Relaxed structures from a DFT study of W on Ga's site in GaN (P63mc)

They can include metastable forms and reference structures, such as a clean host or a free molecule. Learned potentials proposed many of the starting structures, and made any amorphous part.

A periodic cell (Ga149N150W, charge +3), relaxed in DD-r2SCAN (18.4% exact exchange):
300
Lattice="15.8551 0 0 -7.9275 13.7309 0 0 0 15.4707" pbc="T T T"
Ga 3.265 1.872 0.027
Ga 12.589 1.872 0.027
Ga -1.669 4.638 0.028
Ga 1.667 4.638 0.028
Ga 4.783 4.593 0.001
Ga 11.07 4.593 0.001
Ga -0.001 7.339 0.005
Ga 7.927 10.038 0.001
Ga -1.583 10.071 -0.001
Ga 1.582 10.071 -0.001
Ga -6.331 12.713 0.028
Ga 6.329 12.713 0.028
Ga -3.158 12.808 0.005
Ga -0.001 12.812 -0.001
Ga 3.157 12.808 0.005
N -0.001 1.831 1.831
N 3.172 1.834 1.945
N 6.342 1.833 1.939
N 9.512 1.833 1.939
N 12.681 1.834 1.945
N -1.59 4.577 1.945
N 1.588 4.577 1.945
N 4.754 4.576 1.941
N 7.927 4.577 1.94
N 11.1 4.576 1.941
N -3.173 7.323 1.939
N -0.001 7.321 1.945
N 3.172 7.323 1.939
N 6.342 7.323 1.94
N 9.512 7.323 1.94
N -4.759 10.068 1.939
N -1.587 10.069 1.941
N 1.585 10.069 1.941
N 4.757 10.068 1.939
N 7.927 10.072 1.941
N -6.344 12.812 1.945
N -3.173 12.817 1.945
N -0.001 12.817 1.941
N 3.172 12.817 1.945
N 6.343 12.812 1.945
Ga 1.671 0.866 2.62
Ga 4.783 0.907 2.593
Ga 7.927 0.913 2.581
Ga 11.07 0.907 2.593
Ga 14.182 0.866 2.62
Ga 3.188 3.672 2.603
Ga 6.347 3.664 2.582
Ga 9.506 3.664 2.583
Ga 12.666 3.672 2.603
Ga -0.001 3.762 2.62
Ga -1.592 6.436 2.593
Ga 1.591 6.436 2.593
Ga 4.761 6.412 2.582
Ga 7.927 6.408 2.579
Ga 11.093 6.412 2.583
Ga 6.34 9.148 2.582
Ga 9.513 9.148 2.583
Ga -3.169 9.155 2.581
Ga -0.001 9.162 2.582
Ga 3.168 9.155 2.581
Ga -4.736 11.881 2.593
Ga -1.58 11.897 2.582
Ga 1.578 11.897 2.582
Ga 4.734 11.881 2.593
Ga 7.927 11.88 2.603
N 1.579 0.919 4.52
N 4.753 0.916 4.525
N 7.927 0.916 4.521
N 11.101 0.916 4.525
N 14.275 0.919 4.52
N -0.001 3.655 4.52
N 3.169 3.661 4.53
N 6.341 3.661 4.521
N 9.513 3.661 4.521
N 12.685 3.661 4.53
N -1.585 6.405 4.525
N 1.584 6.405 4.525
N 4.755 6.407 4.521
N 7.927 6.408 4.52
N 11.099 6.407 4.521
N -3.172 9.154 4.521
N -0.001 9.153 4.521
N 3.17 9.154 4.521
N 6.341 9.155 4.521
N 9.512 9.155 4.521
N -4.759 11.902 4.525
N -1.587 11.901 4.521
N 1.585 11.901 4.521
N 4.758 11.902 4.525
N 7.927 11.902 4.53
Ga -0.001 1.831 5.175
Ga 3.182 1.836 5.173
Ga 6.346 1.833 5.162
Ga 9.507 1.833 5.162
Ga 12.672 1.836 5.173
Ga -1.596 4.585 5.173
Ga 1.595 4.585 5.173
Ga 4.765 4.582 5.164
Ga 7.927 4.579 5.158
Ga 11.089 4.582 5.164
Ga -3.176 7.326 5.162
Ga -0.001 7.329 5.164
Ga 3.175 7.326 5.162
Ga 6.343 7.322 5.158
Ga 9.511 7.322 5.158
Ga -4.757 10.064 5.162
Ga -1.586 10.07 5.159
Ga 1.584 10.07 5.159
Ga 4.755 10.064 5.162
Ga 7.927 10.059 5.164
Ga -6.341 12.803 5.173
Ga -3.167 12.813 5.164
Ga -0.001 12.815 5.159
Ga 3.165 12.813 5.164
Ga 6.34 12.803 5.173
N -0.001 1.831 7.11
N 3.168 1.83 7.108
N 6.341 1.831 7.102
N 9.513 1.831 7.102
N 12.685 1.83 7.108
N -1.585 4.576 7.108
N 1.583 4.576 7.108
N 4.756 4.577 7.103
N 7.927 4.577 7.1
N 11.098 4.577 7.103
N -3.172 7.323 7.102
N -0.001 7.323 7.103
N 3.17 7.323 7.102
N 6.341 7.323 7.1
N 9.512 7.323 7.1
N -4.758 10.07 7.102
N -1.587 10.069 7.1
N 1.585 10.069 7.1
N 4.756 10.07 7.102
N 7.927 10.07 7.103
N -6.343 12.818 7.108
N -3.172 12.816 7.103
N -0.001 12.816 7.1
N 3.171 12.816 7.103
N 6.342 12.818 7.108
Ga 1.589 0.913 7.74
Ga 4.762 0.913 7.735
Ga 7.927 0.914 7.734
Ga 11.091 0.913 7.735
Ga 14.264 0.913 7.74
Ga -0.001 3.667 7.74
Ga 3.176 3.665 7.736
Ga 6.344 3.662 7.735
Ga 9.509 3.662 7.735
Ga 12.678 3.665 7.736
Ga -1.587 6.415 7.735
Ga 1.586 6.415 7.735
Ga 4.758 6.41 7.734
Ga 7.927 6.408 7.733
Ga 11.096 6.41 7.734
Ga -3.17 9.155 7.734
Ga -0.001 9.157 7.734
Ga 3.169 9.155 7.734
Ga 6.34 9.151 7.734
Ga 9.513 9.151 7.734
Ga -4.752 11.896 7.735
Ga -1.583 11.899 7.733
Ga 1.582 11.899 7.734
Ga 4.75 11.896 7.735
Ga 7.927 11.894 7.736
N 1.587 0.914 9.696
N 4.758 0.915 9.682
N 7.927 0.915 9.679
N 11.096 0.915 9.682
N 14.266 0.914 9.696
N -0.001 3.665 9.696
N 3.172 3.663 9.685
N 6.342 3.661 9.679
N 9.512 3.661 9.679
N 12.681 3.663 9.685
N -1.587 6.41 9.682
N 1.585 6.41 9.682
N 4.756 6.409 9.679
N 7.927 6.408 9.678
N 11.098 6.409 9.679
N -3.171 9.155 9.679
N -0.001 9.155 9.678
N 3.169 9.155 9.679
N 6.341 9.154 9.679
N 9.513 9.154 9.679
N -4.756 11.899 9.682
N -1.586 11.9 9.678
N 1.584 11.9 9.678
N 4.754 11.899 9.682
N 7.927 11.898 9.685
Ga -0.001 1.831 10.279
Ga 3.185 1.835 10.298
Ga 6.347 1.833 10.307
Ga 9.507 1.833 10.307
Ga 12.668 1.835 10.298
Ga -1.598 4.588 10.298
Ga 1.596 4.588 10.298
Ga 4.765 4.582 10.307
Ga 7.927 4.579 10.308
Ga 11.089 4.582 10.307
Ga -3.176 7.327 10.307
Ga -0.001 7.33 10.307
Ga 3.175 7.327 10.307
Ga 6.343 7.322 10.308
Ga 9.51 7.322 10.308
Ga -4.756 10.064 10.307
Ga -1.585 10.07 10.308
Ga 1.584 10.07 10.308
Ga 4.754 10.064 10.307
Ga 7.927 10.059 10.307
Ga -6.339 12.8 10.298
Ga -3.166 12.812 10.307
Ga -0.001 12.815 10.308
Ga 3.165 12.812 10.307
Ga 6.337 12.8 10.298
N -0.001 1.831 12.277
N 3.176 1.834 12.267
N 6.342 1.832 12.256
N 9.512 1.832 12.256
N 12.678 1.834 12.267
N -1.592 4.58 12.267
N 1.59 4.58 12.267
N 4.758 4.578 12.257
N 7.927 4.578 12.255
N 11.096 4.578 12.257
N -3.173 7.323 12.256
N -0.001 7.324 12.257
N 3.172 7.323 12.256
N 6.342 7.323 12.255
N 9.512 7.323 12.255
N -4.758 10.068 12.256
N -1.586 10.069 12.255
N 1.585 10.07 12.255
N 4.756 10.068 12.256
N 7.927 10.067 12.257
N -6.343 12.809 12.267
N -3.171 12.815 12.257
N -0.001 12.816 12.255
N 3.17 12.815 12.257
N 6.341 12.809 12.267
Ga 1.607 0.903 12.78
Ga 14.247 0.903 12.78
Ga -0.001 3.687 12.78
Ga 4.773 0.908 12.879
Ga 7.927 0.912 12.882
Ga 11.08 0.908 12.879
Ga 3.186 3.671 12.879
Ga 6.347 3.663 12.884
Ga 9.506 3.663 12.884
Ga 12.668 3.671 12.879
Ga -1.588 6.427 12.879
Ga 1.587 6.427 12.879
Ga 4.76 6.412 12.884
Ga 7.927 6.408 12.886
Ga 11.094 6.412 12.884
Ga 6.339 9.148 12.884
Ga 9.514 9.148 12.884
Ga -3.169 9.156 12.882
Ga -0.001 9.16 12.885
Ga 3.167 9.156 12.882
Ga -4.742 11.889 12.879
Ga -1.581 11.897 12.885
Ga 1.579 11.897 12.885
Ga 4.741 11.889 12.879
Ga 7.927 11.882 12.879
N 4.754 0.91 14.832
N 7.927 0.911 14.83
N 11.099 0.91 14.831
N 3.171 3.662 14.835
N 6.342 3.658 14.832
N 9.512 3.658 14.832
N 12.682 3.662 14.835
N -1.58 6.41 14.832
N 1.579 6.41 14.832
N 4.753 6.41 14.832
N 7.927 6.408 14.833
N 11.1 6.41 14.832
N -3.168 9.157 14.83
N -0.001 9.154 14.833
N 3.166 9.157 14.83
N 6.338 9.155 14.832
N 9.515 9.155 14.832
N -4.753 11.904 14.832
N -1.586 11.9 14.833
N 1.585 11.9 14.833
N 4.751 11.904 14.831
N 7.927 11.899 14.835
N 1.535 0.944 14.861
N 14.319 0.944 14.861
N -0.001 3.604 14.861
W -0.001 1.831 15.443
Ga 6.358 1.833 15.469
Ga 9.495 1.833 15.469
Ga 7.927 4.581 15.468
Ga -3.182 7.337 15.469
Ga 3.18 7.337 15.469
Ga 6.344 7.322 15.468
Ga 9.509 7.322 15.468
Ga -4.751 10.054 15.469
Ga 4.749 10.054 15.469

A periodic cell (Ga149N150W, charge +2, net moment 1 μB), relaxed in DD-r2SCAN (18.4% exact exchange):
300
Lattice="15.8551 0 0 -7.9275 13.7309 0 0 0 15.4707" pbc="T T T"
Ga 6.355 1.83 0
Ga 3.243 1.85 0.017
Ga 12.625 1.851 0.015
Ga -1.66 4.635 0.028
Ga 1.639 4.631 0.018
Ga 4.77 4.585 0
Ga 11.075 4.586 0.001
Ga -3.184 7.336 0.001
Ga -0.005 7.338 0.005
Ga 3.177 7.336 0
Ga 9.507 7.32 -0.001
Ga 7.923 10.045 0.001
Ga -4.752 10.053 0.001
Ga -1.584 10.071 0
Ga 1.583 10.072 -0.001
Ga 4.752 10.061 -0.002
Ga -6.33 12.723 0.028
Ga -3.161 12.805 0.005
Ga 0.001 12.813 -0.001
Ga 3.162 12.811 0.001
Ga 6.33 12.754 0.016
N 0.015 1.841 1.876
N 3.178 1.832 1.942
N 6.344 1.831 1.941
N 9.516 1.832 1.941
N 12.69 1.833 1.941
N 1.59 4.584 1.942
N 4.755 4.576 1.941
N 7.926 4.577 1.941
N 11.099 4.576 1.943
N -3.174 7.324 1.943
N -0.001 7.324 1.946
N 3.172 7.326 1.941
N 6.341 7.323 1.941
N 9.511 7.323 1.942
N -4.758 10.068 1.943
N -1.587 10.069 1.943
N 1.586 10.07 1.942
N 4.759 10.073 1.941
N 7.927 10.071 1.943
N -3.172 12.815 1.946
N 0.001 12.816 1.942
N 3.174 12.818 1.943
N 6.347 12.821 1.942
N -1.589 4.581 1.954
N -6.341 12.812 1.954
Ga 1.642 0.891 2.606
Ga 4.777 0.908 2.589
Ga 7.931 0.914 2.58
Ga 11.088 0.911 2.586
Ga 14.237 0.898 2.597
Ga 0.006 3.725 2.606
Ga 3.183 3.669 2.593
Ga 6.345 3.662 2.581
Ga 9.509 3.663 2.581
Ga 12.672 3.668 2.596
Ga -1.591 6.428 2.592
Ga 1.589 6.43 2.589
Ga 4.759 6.411 2.581
Ga 7.926 6.407 2.579
Ga 11.094 6.41 2.582
Ga 9.513 9.15 2.582
Ga -3.17 9.155 2.583
Ga 0 9.161 2.581
Ga 3.171 9.158 2.58
Ga 6.34 9.15 2.581
Ga -4.742 11.887 2.592
Ga -1.58 11.898 2.581
Ga 1.584 11.899 2.58
Ga 4.747 11.894 2.586
Ga 7.927 11.887 2.596
N 1.582 0.918 4.521
N 4.755 0.916 4.525
N 7.928 0.916 4.521
N 11.102 0.917 4.523
N 14.276 0.92 4.519
N 0 3.658 4.521
N 3.169 3.661 4.526
N 6.34 3.661 4.522
N 9.513 3.662 4.521
N 12.684 3.661 4.529
N -1.585 6.408 4.528
N 1.585 6.407 4.525
N 4.755 6.407 4.522
N 7.926 6.408 4.521
N 11.098 6.408 4.523
N -3.171 9.154 4.523
N 0 9.154 4.522
N 3.171 9.155 4.521
N 6.341 9.154 4.522
N 9.512 9.155 4.523
N -4.757 11.901 4.528
N -1.585 11.901 4.522
N 1.587 11.901 4.521
N 4.759 11.903 4.523
N 7.927 11.901 4.529
Ga 0 1.831 5.172
Ga 3.178 1.834 5.168
Ga 6.346 1.832 5.16
Ga 9.511 1.832 5.158
Ga 12.68 1.833 5.166
Ga -1.592 4.582 5.167
Ga 1.591 4.582 5.168
Ga 4.761 4.58 5.161
Ga 7.927 4.578 5.157
Ga 11.092 4.58 5.161
Ga -3.175 7.326 5.161
Ga 0 7.328 5.163
Ga 3.174 7.326 5.16
Ga 6.342 7.323 5.157
Ga 9.511 7.322 5.158
Ga -4.757 10.065 5.161
Ga -1.585 10.07 5.159
Ga 1.586 10.071 5.158
Ga 4.757 10.068 5.158
Ga 7.927 10.063 5.161
Ga -6.341 12.808 5.167
Ga -3.167 12.814 5.163
Ga 0.001 12.816 5.158
Ga 3.169 12.815 5.159
Ga 6.341 12.811 5.166
N 0.001 1.832 7.11
N 3.169 1.83 7.108
N 6.341 1.831 7.101
N 9.513 1.831 7.1
N 12.686 1.83 7.106
N -1.584 4.576 7.107
N 1.584 4.576 7.108
N 4.755 4.577 7.102
N 7.927 4.577 7.1
N 11.098 4.577 7.102
N -3.172 7.323 7.103
N 0 7.324 7.104
N 3.171 7.323 7.102
N 6.341 7.323 7.1
N 9.512 7.323 7.1
N -4.758 10.069 7.103
N -1.586 10.069 7.101
N 1.585 10.07 7.1
N 4.757 10.07 7.1
N 7.927 10.069 7.102
N -6.342 12.818 7.107
N -3.171 12.816 7.104
N 0 12.816 7.1
N 3.171 12.816 7.1
N 6.342 12.818 7.106
Ga 1.588 0.914 7.742
Ga 4.761 0.914 7.735
Ga 7.928 0.914 7.733
Ga 11.094 0.914 7.733
Ga 14.268 0.915 7.741
Ga -0.001 3.665 7.742
Ga 3.174 3.664 7.736
Ga 6.343 3.662 7.734
Ga 9.51 3.662 7.734
Ga 12.68 3.664 7.734
Ga -1.587 6.413 7.735
Ga 1.586 6.413 7.735
Ga 4.757 6.409 7.734
Ga 7.927 6.408 7.733
Ga 11.096 6.409 7.735
Ga -3.171 9.155 7.735
Ga 0 9.157 7.734
Ga 3.17 9.155 7.733
Ga 6.341 9.152 7.734
Ga 9.513 9.152 7.735
Ga -4.753 11.897 7.735
Ga -1.584 11.899 7.734
Ga 1.584 11.9 7.733
Ga 4.753 11.898 7.733
Ga 7.927 11.896 7.734
N 1.586 0.914 9.696
N 4.757 0.914 9.682
N 7.927 0.915 9.678
N 11.096 0.915 9.678
N 14.27 0.916 9.695
N -0.001 3.663 9.696
N 3.171 3.662 9.684
N 6.341 3.661 9.679
N 9.511 3.661 9.679
N 12.682 3.664 9.681
N -1.587 6.41 9.682
N 1.585 6.41 9.682
N 4.755 6.408 9.679
N 7.926 6.407 9.678
N 11.097 6.408 9.68
N -3.171 9.154 9.679
N -0.001 9.155 9.679
N 3.17 9.155 9.678
N 6.341 9.153 9.679
N 9.512 9.153 9.68
N -4.756 11.899 9.681
N -1.586 11.9 9.679
N 1.585 11.9 9.678
N 4.754 11.899 9.678
N 7.928 11.897 9.681
Ga 0.001 1.832 10.301
Ga 3.182 1.833 10.303
Ga 6.346 1.832 10.308
Ga 9.509 1.832 10.308
Ga 12.672 1.835 10.299
Ga -1.596 4.586 10.303
Ga 1.593 4.586 10.303
Ga 4.762 4.58 10.309
Ga 7.926 4.578 10.309
Ga 11.091 4.581 10.309
Ga -3.176 7.326 10.309
Ga -0.002 7.328 10.309
Ga 3.173 7.327 10.308
Ga 6.342 7.322 10.309
Ga 9.51 7.322 10.31
Ga -4.757 10.065 10.309
Ga -1.586 10.07 10.31
Ga 1.584 10.07 10.309
Ga 4.755 10.066 10.308
Ga 7.927 10.062 10.309
Ga -6.34 12.803 10.303
Ga -3.168 12.812 10.309
Ga 0 12.815 10.309
Ga 3.167 12.814 10.307
Ga 6.339 12.803 10.299
N 0.004 1.834 12.294
N 3.177 1.832 12.264
N 6.343 1.831 12.256
N 9.511 1.832 12.255
N 12.675 1.836 12.255
N -1.593 4.582 12.265
N 1.589 4.582 12.265
N 4.755 4.577 12.258
N 7.925 4.577 12.256
N 11.095 4.578 12.257
N -3.175 7.324 12.256
N -0.003 7.324 12.258
N 3.171 7.324 12.256
N 6.34 7.322 12.256
N 9.51 7.322 12.256
N -4.759 10.066 12.256
N -1.587 10.069 12.256
N 1.585 10.07 12.256
N 4.756 10.067 12.255
N 7.926 10.066 12.258
N -6.342 12.807 12.264
N -3.172 12.813 12.258
N -0.001 12.815 12.255
N 3.17 12.815 12.255
N 6.342 12.806 12.255
Ga 1.612 0.898 12.817
Ga 14.241 0.9 12.813
Ga -0.003 3.694 12.817
Ga 4.771 0.908 12.882
Ga 7.928 0.913 12.885
Ga 11.085 0.911 12.88
Ga 3.18 3.667 12.883
Ga 6.344 3.661 12.886
Ga 9.507 3.662 12.886
Ga 12.67 3.667 12.885
Ga -1.591 6.424 12.886
Ga 1.586 6.425 12.883
Ga 4.757 6.41 12.887
Ga 7.925 6.407 12.888
Ga 11.093 6.411 12.888
Ga 6.339 9.149 12.886
Ga 9.512 9.149 12.888
Ga -3.171 9.155 12.886
Ga -0.001 9.159 12.888
Ga 3.169 9.156 12.885
Ga -4.746 11.887 12.886
Ga -1.582 11.897 12.887
Ga 1.582 11.899 12.886
Ga 4.746 11.891 12.88
Ga 7.925 11.886 12.885
N 4.759 0.907 14.832
N 7.928 0.912 14.832
N 11.099 0.912 14.83
N 14.29 0.925 14.809
N 3.16 3.656 14.835
N 6.337 3.657 14.834
N 9.508 3.659 14.833
N 12.676 3.661 14.837
N -1.59 6.42 14.835
N 1.579 6.416 14.832
N 4.75 6.406 14.834
N 7.924 6.406 14.834
N 11.097 6.408 14.835
N -3.169 9.156 14.832
N 0 9.156 14.834
N 3.168 9.157 14.832
N 6.337 9.151 14.833
N 9.512 9.153 14.835
N -4.749 11.891 14.835
N -1.584 11.9 14.834
N 1.586 11.901 14.833
N 4.753 11.903 14.83
N 7.923 11.894 14.837
N 1.575 0.878 14.86
N -0.036 3.673 14.863
W 0.025 1.847 15.407
Ga 9.503 1.832 15.469
Ga 7.923 4.578 15.469
Ga 6.341 7.32 15.469

A periodic cell (Ga149N150W, charge +1, net moment 2 μB), relaxed in DD-r2SCAN (18.4% exact exchange):
300
Lattice="15.8551 0 0 -7.9275 13.7309 0 0 0 15.4707" pbc="T T T"
Ga 3.227 1.839 0.013
Ga 6.353 1.832 0.001
Ga 9.5 1.832 0.001
Ga 12.626 1.839 0.013
Ga -1.622 4.622 0.013
Ga 1.621 4.622 0.013
Ga 4.766 4.583 0
Ga 7.927 4.579 -0.001
Ga 11.088 4.583 0
Ga -3.179 7.333 0.001
Ga -0.001 7.334 0.001
Ga 3.177 7.333 0.001
Ga 6.343 7.322 -0.001
Ga 9.51 7.322 -0.001
Ga -4.752 10.058 0.001
Ga -1.585 10.07 -0.001
Ga 1.583 10.07 -0.001
Ga 4.751 10.058 0.001
Ga 7.927 10.058 0
Ga -6.322 12.762 0.013
Ga -3.163 12.81 0.001
Ga -0.001 12.814 -0.001
Ga 3.161 12.81 0.001
Ga 6.32 12.762 0.013
N -0.001 1.831 1.93
N 3.173 1.831 1.947
N 6.342 1.831 1.944
N 9.512 1.831 1.944
N 12.68 1.831 1.947
N -1.588 4.58 1.947
N 1.587 4.58 1.947
N 4.755 4.577 1.944
N 7.927 4.577 1.943
N 11.098 4.577 1.944
N -3.173 7.324 1.944
N -0.001 7.323 1.945
N 3.171 7.324 1.944
N 6.342 7.323 1.943
N 9.512 7.323 1.943
N -4.757 10.069 1.944
N -1.587 10.069 1.943
N 1.585 10.069 1.943
N 4.756 10.069 1.944
N 7.927 10.07 1.944
N -6.342 12.813 1.947
N -3.172 12.816 1.945
N -0.001 12.816 1.943
N 3.17 12.816 1.945
N 6.34 12.813 1.947
Ga 1.604 0.904 2.592
Ga 4.765 0.912 2.586
Ga 7.927 0.914 2.581
Ga 11.089 0.912 2.586
Ga 14.25 0.904 2.592
Ga -0.001 3.684 2.592
Ga 3.176 3.665 2.588
Ga 6.343 3.662 2.58
Ga 9.51 3.662 2.58
Ga 12.678 3.665 2.588
Ga -1.588 6.417 2.586
Ga 1.586 6.417 2.586
Ga 4.757 6.409 2.58
Ga 7.927 6.408 2.579
Ga 11.096 6.409 2.58
Ga -3.171 9.155 2.581
Ga -0.001 9.157 2.579
Ga 3.169 9.155 2.581
Ga 6.341 9.152 2.58
Ga 9.513 9.152 2.58
Ga -4.75 11.894 2.586
Ga -1.584 11.899 2.579
Ga 1.582 11.899 2.579
Ga 4.748 11.894 2.586
Ga 7.927 11.894 2.588
N 1.583 0.916 4.526
N 4.755 0.915 4.526
N 7.927 0.915 4.523
N 11.098 0.915 4.526
N 14.27 0.916 4.526
N -0.001 3.66 4.526
N 3.169 3.661 4.527
N 6.341 3.662 4.522
N 9.512 3.662 4.522
N 12.684 3.661 4.527
N -1.586 6.407 4.526
N 1.584 6.407 4.526
N 4.756 6.408 4.522
N 7.927 6.408 4.522
N 11.098 6.408 4.522
N -3.172 9.154 4.523
N -0.001 9.154 4.522
N 3.17 9.154 4.523
N 6.341 9.154 4.522
N 9.512 9.154 4.522
N -4.758 11.901 4.526
N -1.586 11.9 4.522
N 1.585 11.9 4.522
N 4.756 11.901 4.526
N 7.927 11.901 4.527
Ga -0.001 1.831 5.166
Ga 3.173 1.831 5.163
Ga 6.343 1.832 5.158
Ga 9.511 1.832 5.158
Ga 12.681 1.831 5.163
Ga -1.588 4.579 5.163
Ga 1.587 4.579 5.163
Ga 4.759 4.579 5.158
Ga 7.927 4.578 5.157
Ga 11.095 4.579 5.158
Ga -3.174 7.324 5.158
Ga -0.001 7.326 5.159
Ga 3.172 7.324 5.158
Ga 6.342 7.323 5.157
Ga 9.512 7.323 5.157
Ga -4.757 10.067 5.158
Ga -1.586 10.07 5.157
Ga 1.585 10.07 5.157
Ga 4.756 10.067 5.158
Ga 7.927 10.066 5.158
Ga -6.342 12.813 5.163
Ga -3.17 12.814 5.159
Ga -0.001 12.815 5.157
Ga 3.168 12.814 5.159
Ga 6.34 12.813 5.163
N -0.001 1.831 7.109
N 3.169 1.83 7.107
N 6.341 1.831 7.101
N 9.512 1.831 7.101
N 12.685 1.83 7.107
N -1.585 4.576 7.107
N 1.583 4.576 7.107
N 4.756 4.577 7.101
N 7.927 4.577 7.1
N 11.097 4.577 7.101
N -3.172 7.323 7.101
N -0.001 7.324 7.102
N 3.171 7.323 7.101
N 6.342 7.323 7.1
N 9.512 7.323 7.1
N -4.758 10.069 7.101
N -1.586 10.069 7.101
N 1.585 10.069 7.101
N 4.756 10.069 7.101
N 7.927 10.069 7.101
N -6.343 12.817 7.107
N -3.171 12.815 7.102
N -0.001 12.816 7.101
N 3.17 12.815 7.102
N 6.341 12.817 7.107
Ga 1.585 0.915 7.742
Ga 4.759 0.914 7.734
Ga 7.927 0.915 7.733
Ga 11.095 0.914 7.734
Ga 14.269 0.915 7.742
Ga -0.001 3.662 7.742
Ga 3.173 3.663 7.734
Ga 6.342 3.662 7.734
Ga 9.511 3.662 7.734
Ga 12.681 3.663 7.734
Ga -1.587 6.411 7.734
Ga 1.585 6.411 7.734
Ga 4.757 6.409 7.734
Ga 7.927 6.408 7.734
Ga 11.097 6.409 7.734
Ga -3.171 9.154 7.733
Ga -0.001 9.155 7.734
Ga 3.17 9.154 7.733
Ga 6.341 9.153 7.734
Ga 9.512 9.153 7.734
Ga -4.755 11.898 7.734
Ga -1.585 11.899 7.734
Ga 1.584 11.899 7.734
Ga 4.753 11.898 7.734
Ga 7.927 11.897 7.734
N 1.583 0.916 9.695
N 4.758 0.914 9.678
N 7.927 0.915 9.678
N 11.096 0.914 9.678
N 14.271 0.916 9.695
N -0.001 3.66 9.695
N 3.173 3.663 9.679
N 6.342 3.662 9.679
N 9.512 3.662 9.679
N 12.681 3.663 9.679
N -1.586 6.41 9.678
N 1.585 6.41 9.678
N 4.756 6.408 9.679
N 7.927 6.408 9.679
N 11.097 6.408 9.679
N -3.171 9.154 9.678
N -0.001 9.155 9.679
N 3.17 9.154 9.678
N 6.341 9.153 9.679
N 9.512 9.153 9.679
N -4.755 11.899 9.678
N -1.586 11.9 9.679
N 1.584 11.9 9.679
N 4.754 11.899 9.678
N 7.927 11.897 9.679
Ga -0.001 1.831 10.322
Ga 3.18 1.834 10.304
Ga 6.344 1.832 10.309
Ga 9.509 1.832 10.309
Ga 12.674 1.834 10.304
Ga -1.594 4.583 10.304
Ga 1.592 4.583 10.304
Ga 4.76 4.579 10.311
Ga 7.927 4.578 10.311
Ga 11.094 4.579 10.311
Ga -3.174 7.325 10.309
Ga -0.001 7.326 10.31
Ga 3.173 7.325 10.309
Ga 6.342 7.323 10.311
Ga 9.511 7.323 10.311
Ga -4.757 10.066 10.309
Ga -1.586 10.07 10.311
Ga 1.585 10.07 10.311
Ga 4.755 10.066 10.309
Ga 7.927 10.065 10.311
Ga -6.341 12.806 10.304
Ga -3.169 12.814 10.31
Ga -0.001 12.815 10.311
Ga 3.168 12.814 10.31
Ga 6.34 12.806 10.304
N -0.001 1.831 12.312
N 3.182 1.835 12.254
N 6.344 1.833 12.255
N 9.509 1.833 12.255
N 12.671 1.835 12.254
N -1.596 4.585 12.254
N 1.594 4.585 12.254
N 4.757 4.578 12.258
N 7.927 4.578 12.257
N 11.096 4.578 12.258
N -3.175 7.325 12.255
N -0.001 7.324 12.257
N 3.173 7.325 12.255
N 6.342 7.323 12.257
N 9.512 7.323 12.257
N -4.757 10.066 12.255
N -1.586 10.069 12.256
N 1.585 10.069 12.256
N 4.756 10.066 12.255
N 7.927 10.068 12.258
N -6.341 12.803 12.254
N -3.171 12.815 12.257
N -0.001 12.816 12.256
N 3.169 12.815 12.257
N 6.339 12.803 12.254
Ga 1.62 0.895 12.846
Ga 14.234 0.895 12.846
Ga -0.001 3.702 12.846
Ga 4.769 0.913 12.886
Ga 7.927 0.914 12.888
Ga 11.085 0.913 12.886
Ga 3.177 3.665 12.888
Ga 6.344 3.662 12.889
Ga 9.51 3.662 12.889
Ga 12.677 3.665 12.888
Ga -1.59 6.42 12.886
Ga 1.589 6.42 12.886
Ga 4.758 6.41 12.889
Ga 7.927 6.408 12.889
Ga 11.096 6.41 12.889
Ga -3.171 9.155 12.888
Ga -0.001 9.157 12.889
Ga 3.169 9.155 12.888
Ga 6.341 9.151 12.889
Ga 9.513 9.151 12.889
Ga -4.749 11.89 12.886
Ga -1.584 11.899 12.889
Ga 1.582 11.899 12.889
Ga 4.747 11.89 12.886
Ga 7.927 11.893 12.888
N 1.643 0.882 14.822
N 4.772 0.911 14.833
N 7.927 0.913 14.833
N 11.082 0.911 14.833
N 14.211 0.882 14.822
N -0.001 3.728 14.822
N 3.169 3.661 14.838
N 6.342 3.661 14.835
N 9.512 3.661 14.835
N 12.685 3.661 14.838
N -1.59 6.424 14.833
N 1.588 6.424 14.833
N 4.755 6.409 14.835
N 7.927 6.408 14.835
N 11.098 6.409 14.835
N -3.169 9.155 14.833
N -0.001 9.157 14.834
N 3.168 9.155 14.833
N 6.34 9.154 14.835
N 9.513 9.154 14.835
N -4.745 11.889 14.833
N -1.584 11.899 14.834
N 1.582 11.899 14.834
N 4.744 11.889 14.833
N 7.927 11.902 14.838
W -0.001 1.831 15.374
